Relaxed structures: Cmc21 Bi2SiO5(110) on R-3m RbTmO2(10-11)

2 cells of Bi2SiO5(110) on 4 of RbTmO2(10-11), with [1-10] along [2-31-1]; the film is strained by +3.1% and +0.9% in the plane and −1.0% along its normal. The learned potential PET-MAD placed the film on the substrate, for up to three pairs of terminations. DFT then relaxed up to 6 Å on each side of the interface, with the rest of the substrate held and the rest of the film rigid, and the same atoms of each slab alone.

The interface (32 Bi, 136 O, 28 Rb, 16 Si and 28 Tm atoms), relaxed in r2SCAN+rVV10:
240
Lattice="-5.1049 -6.5347 0 8.5082 -6.5347 0 0 0 56" pbc="T T F"
Rb 3.405 -8.583 6.588
Rb 1.704 -2.048 6.588
O 1.762 -7.278 8.224
O 0.06 -0.744 8.224
O -1.761 -7.312 8.255
O 5.046 -7.312 8.255
Tm -0.004 -6.301 9.126
Tm 6.803 -6.301 9.126
Tm -3.4 -6.198 9.202
Tm 3.406 -6.198 9.202
O 3.376 -11.419 9.904
O -1.675 -4.902 9.917
O 1.674 -4.885 9.904
O 5.132 -4.902 9.917
Rb 1.694 -9.261 10.256
Rb 5.111 -9.25 10.311
Rb -0.008 -2.726 10.256
Rb 3.409 -2.715 10.311
O -3.406 -6.995 11.241
O 0.003 -7.02 11.21
O 3.401 -6.995 11.241
O 6.81 -7.02 11.21
Tm 3.394 -12.21 12.046
Tm 1.693 -5.675 12.046
Tm -1.694 -5.678 12.051
Tm 5.113 -5.678 12.051
O 1.701 -10.948 12.868
O -3.404 -4.415 12.859
O 0 -4.413 12.868
O 3.402 -4.415 12.859
Rb 0 -8.75 13.553
Rb 3.403 -8.75 13.553
Rb -1.702 -2.215 13.553
Rb 1.702 -2.216 13.553
O 3.403 -13.054 14.207
O -1.702 -6.519 14.207
O 1.702 -6.519 14.207
O 5.105 -6.519 14.207
Tm -3.403 -5.261 15.01
Tm 0 -5.261 15.01
Tm 3.403 -5.261 15.01
Tm 6.806 -5.261 15.01
O 3.403 -10.538 15.812
O -1.702 -4.003 15.812
O 1.702 -4.003 15.812
O 5.105 -4.003 15.812
Rb -1.702 -8.307 16.467
Rb 1.702 -8.307 16.467
Rb 5.105 -8.307 16.467
Rb 0 -1.772 16.467
O -3.403 -6.076 17.121
O 0 -6.076 17.121
O 3.403 -6.076 17.121
O 6.807 -6.076 17.121
Tm 3.403 -11.353 17.924
Tm -1.702 -4.818 17.924
Tm 1.702 -4.818 17.924
Tm 5.105 -4.818 17.924
O 1.702 -10.095 18.726
O 5.105 -10.095 18.726
O 0 -3.56 18.726
O 3.403 -3.56 18.726
Rb 0 -7.864 19.381
Rb 3.403 -7.864 19.381
Rb 6.806 -7.864 19.381
Rb 1.702 -1.329 19.381
O 3.403 -12.168 20.035
O -1.702 -5.633 20.035
O 1.702 -5.633 20.035
O 5.105 -5.633 20.035
Tm 1.702 -10.91 20.838
Tm -3.403 -4.375 20.838
Tm 0 -4.375 20.838
Tm 3.403 -4.375 20.838
O 0 -9.652 21.64
O 3.403 -9.651 21.64
O -1.702 -3.117 21.64
O 1.702 -3.117 21.64
Rb -1.702 -7.421 22.294
Rb 1.702 -7.421 22.294
Rb 5.105 -7.421 22.294
Rb 0 -0.886 22.294
O 1.711 -11.744 22.931
O -0.012 -5.166 22.933
O 3.387 -5.19 22.932
O -3.388 -5.187 22.959
Tm 0.059 -10.483 23.715
Tm -1.711 -3.941 23.74
Tm 1.69 -3.949 23.712
Tm 3.365 -10.467 23.771
O 3.401 -2.662 24.447
O 1.693 -9.239 24.52
O 5.112 -9.199 24.54
O -0.005 -2.689 24.621
Rb 0.093 -6.95 25.166
Rb 3.411 -6.939 25.29
Rb -3.449 -6.905 25.398
Rb 6.808 -6.864 25.366
O 1.684 -4.718 25.848
O 5.104 -4.742 25.83
O 3.425 -11.264 25.867
O -1.691 -4.697 25.921
Tm 3.509 -3.413 26.386
Tm 5.013 -9.906 26.535
Tm 0.005 -3.496 26.629
Tm 1.64 -9.97 26.855
O -0.084 -8.669 27.138
O 3.391 -8.817 27.223
O 1.791 -2.36 27.354
O 6.763 -8.722 27.488
Rb -1.433 -6.469 28.126
Rb 2.455 -6.824 28.532
Bi 6.824 -7.223 29.003
O 1.266 -10.409 29.115
O 0.398 -4.182 29.167
Bi 2.072 -2.902 29.38
O -3.788 -7.362 29.658
O 4.842 -7.214 29.776
O -1.555 -2.062 30.528
Si 1.349 -9.815 30.59
O -1.99 -5.476 30.615
O 2.506 -4.964 30.607
O 2.343 -8.552 30.82
Si -3.086 -6.586 30.908
Bi 4.666 -8.963 30.961
Bi 0.492 -5.634 30.978
O -0.143 -9.318 31.259
O 1.856 -11.029 31.641
O -4.351 -5.949 31.716
O -2.383 -7.829 31.767
Bi 3.997 -5.423 32.114
Bi -0.266 -2.097 32.322
Si -1.182 -8.739 32.443
Si 2.885 -11.886 32.575
O 0.073 -4.411 32.648
O 4.294 -7.755 32.694
O 2.101 -6.167 32.937
O -2.137 -2.86 32.989
O 7.239 -6.693 33.088
O 3.219 -3.515 33.076
O -0.403 -7.793 33.496
O 3.607 -10.944 33.669
Bi 1.966 -8.269 33.7
Bi -2.325 -4.923 33.772
Bi 1.389 -4.722 34.446
Bi 5.557 -7.861 34.466
O 4.573 -5.614 34.527
O 0.316 -2.345 34.54
O 3.573 -8.546 35.269
O -0.681 -5.279 35.269
O 1.127 -10.06 35.41
O 1.404 -6.927 35.403
O -3.128 -6.793 35.41
O -2.85 -3.66 35.403
Si 5.147 -4.679 35.717
Si 0.893 -1.411 35.717
Bi 3.504 -10.584 35.995
Bi -0.75 -7.316 35.995
O 3.849 -4.022 36.507
O -0.406 -0.755 36.507
O 5.895 -5.76 36.74
O 1.641 -2.492 36.74
Bi 2.836 -7.066 37.251
Bi -1.418 -3.798 37.251
Si 6.858 -6.854 37.525
Si 2.604 -3.587 37.525
O 3.015 -9.236 37.839
O 5.985 -8.175 37.82
O -1.239 -5.968 37.839
O 1.731 -4.908 37.82
O 0.865 -7.632 37.984
O -3.389 -4.365 37.984
O 7.579 -6.114 38.763
O 3.325 -2.847 38.763
Bi 0.752 -9.758 38.858
Bi -3.502 -6.491 38.858
Bi 4.422 -9.4 39.482
Bi 0.168 -6.132 39.482
O 3.403 -7.055 39.571
O -0.851 -3.788 39.571
O 2.395 -10.054 40.358
O -1.859 -6.787 40.358
O 0.225 -8.436 40.491
O -4.029 -5.168 40.491
O 5.053 -5.034 40.499
O 0.799 -1.767 40.499
Si 3.968 -6.187 40.806
Si -0.286 -2.92 40.806
Bi 2.325 -12.092 41.084
Bi -1.929 -8.825 41.084
O 2.67 -5.531 41.595
O -1.584 -2.264 41.595
O 4.717 -7.268 41.829
O 0.463 -4.001 41.829
Bi 1.657 -8.574 42.34
Bi -2.597 -5.307 42.34
Si 5.679 -8.363 42.614
Si 1.425 -5.095 42.614
O 1.837 -10.744 42.928
O 4.807 -9.684 42.909
O -2.417 -7.477 42.928
O 0.553 -6.416 42.909
O -0.314 -9.141 43.073
O -4.568 -5.874 43.073
O 6.4 -7.623 43.852
Bi 4.657 -4.693 43.886
O 2.146 -4.355 43.852
Bi 0.403 -1.426 43.886
Bi 3.186 -10.923 44.596
Bi -1.068 -7.655 44.596
O 2.126 -8.748 44.7
O -2.128 -5.481 44.7
O 3.994 -6.798 45.021
O -0.26 -3.531 45.021
O 6.267 -5.019 45.438
O 2.013 -1.751 45.438
O 8.337 -6.726 45.629
O 4.083 -3.459 45.629
Si 2.864 -7.721 45.698
Si -1.39 -4.453 45.698
Bi 5.981 -7.024 46.106
Bi 1.727 -3.757 46.106
O 1.695 -6.762 46.331
O -2.559 -3.495 46.331
O 3.684 -8.635 46.829
O -0.57 -5.368 46.829
Bi 0.102 -10.083 47.426
Si 4.718 -9.803 47.417
Bi -4.152 -6.816 47.426
Si 0.464 -6.536 47.417
O 3.873 -11.14 47.576
O -0.381 -7.872 47.576
O 4.629 -5.814 47.609
O 0.375 -2.547 47.609
O 7.624 -6.943 48.576
O 3.37 -3.676 48.576
O 5.489 -9.168 48.697
O 1.235 -5.901 48.697
Bi 3.299 -5.636 49.193
Bi -0.955 -2.368 49.193

The strained slab of Cmc21 Bi2SiO5(110) alone (32 Bi, 80 O and 16 Si atoms), relaxed in r2SCAN+rVV10:
128
Lattice="-5.1049 -6.5347 0 8.5082 -6.5347 0 0 0 33.6" pbc="T T F"
Bi 6.119 -6.368 6.793
Bi 1.865 -3.101 6.793
O 0.774 -10.835 7.272
O -3.48 -7.568 7.271
O 4.245 -6.921 7.427
O -0.009 -3.655 7.426
O 2.285 -8.785 8.412
O 6.624 -7.603 8.376
O -1.969 -5.519 8.411
O 2.369 -4.336 8.374
Si 1.194 -9.936 8.556
Bi 4.554 -8.738 8.567
Si -3.06 -6.67 8.555
Bi 0.3 -5.471 8.567
O -0.204 -9.244 9.147
O -4.458 -5.977 9.146
O 1.729 -11.075 9.632
O -2.525 -7.808 9.632
Bi 3.878 -5.311 9.854
Bi -0.376 -2.045 9.854
Si 2.957 -11.943 10.275
Si -1.297 -8.676 10.276
O 4.184 -7.672 10.353
O -0.07 -4.405 10.353
O 6.263 -9.352 10.519
O 2.009 -6.084 10.519
O 7.451 -6.729 10.964
O 3.197 -3.462 10.965
O 3.767 -10.958 11.26
O -0.487 -7.691 11.26
Bi 1.906 -8.185 11.37
Bi -2.349 -4.918 11.37
Bi 5.527 -7.885 12.093
O 4.576 -5.602 12.136
Bi 1.273 -4.618 12.093
O 0.322 -2.335 12.136
O 3.544 -8.53 12.899
O -0.71 -5.263 12.899
O 5.628 -10.179 13.033
O 1.097 -10.045 13.04
O 1.374 -6.912 13.033
O -3.157 -6.778 13.04
Si 5.117 -4.663 13.347
Si 0.863 -1.396 13.347
Bi 3.474 -10.568 13.625
Bi -0.78 -7.301 13.625
O 3.819 -4.007 14.136
O -0.435 -0.74 14.136
O 5.866 -5.744 14.37
O 1.612 -2.477 14.37
Bi 2.806 -7.05 14.881
Bi -1.448 -3.783 14.881
Si 6.828 -6.839 15.155
Si 2.574 -3.571 15.155
O 2.986 -9.22 15.469
O 5.956 -8.16 15.45
O -1.269 -5.953 15.469
O 1.702 -4.892 15.45
O 5.089 -10.884 15.614
O 0.835 -7.617 15.614
O 7.549 -6.099 16.393
O 3.295 -2.831 16.393
Bi 0.723 -9.742 16.488
Bi -3.531 -6.475 16.488
Bi 4.392 -9.384 17.112
Bi 0.138 -6.117 17.112
O 3.374 -7.04 17.201
O -0.88 -3.772 17.201
O 2.365 -10.039 17.988
O -1.889 -6.772 17.988
O 4.45 -11.687 18.121
O 0.196 -8.42 18.121
O 5.023 -5.019 18.129
O 0.769 -1.752 18.129
Si 3.939 -6.172 18.435
Si -0.315 -2.904 18.435
Bi 2.296 -12.077 18.714
Bi -1.958 -8.809 18.714
O 2.641 -5.516 19.225
O -1.613 -2.248 19.225
O 4.687 -7.253 19.459
O 0.433 -3.985 19.459
Bi 1.628 -8.559 19.97
Bi -2.626 -5.291 19.97
Si 5.65 -8.347 20.244
Si 1.396 -5.08 20.244
O 4.777 -9.668 20.539
O 0.523 -6.401 20.539
O 1.807 -10.729 20.557
O -2.447 -7.461 20.557
O 3.911 -12.393 20.703
O -0.343 -9.125 20.703
O 6.371 -7.607 21.482
Bi 4.628 -4.678 21.516
O 2.117 -4.34 21.482
Bi 0.374 -1.41 21.516
Bi 3.156 -10.907 22.226
Bi -1.098 -7.64 22.226
O 2.097 -8.733 22.33
O -2.158 -5.465 22.33
O 3.965 -6.783 22.651
O -0.289 -3.516 22.651
O 6.237 -5.003 23.068
O 1.983 -1.736 23.068
Si 2.834 -7.705 23.328
O 8.308 -6.71 23.259
Si -1.42 -4.438 23.328
O 4.053 -3.443 23.259
Bi 5.952 -7.008 23.736
Bi 1.697 -3.741 23.736
O 1.666 -6.746 23.961
O -2.588 -3.479 23.961
O 3.654 -8.619 24.459
O -0.6 -5.352 24.459
Si 4.688 -9.787 25.047
Si 0.434 -6.52 25.047
Bi 0.072 -10.067 25.056
Bi -4.181 -6.8 25.056
O 3.843 -11.124 25.206
O -0.411 -7.857 25.206
O 4.599 -5.798 25.239
O 0.345 -2.531 25.239
O 7.594 -6.928 26.206
O 3.34 -3.66 26.206
O 5.459 -9.152 26.327
O 1.205 -5.885 26.327
Bi 3.27 -5.62 26.823
Bi -0.984 -2.353 26.823
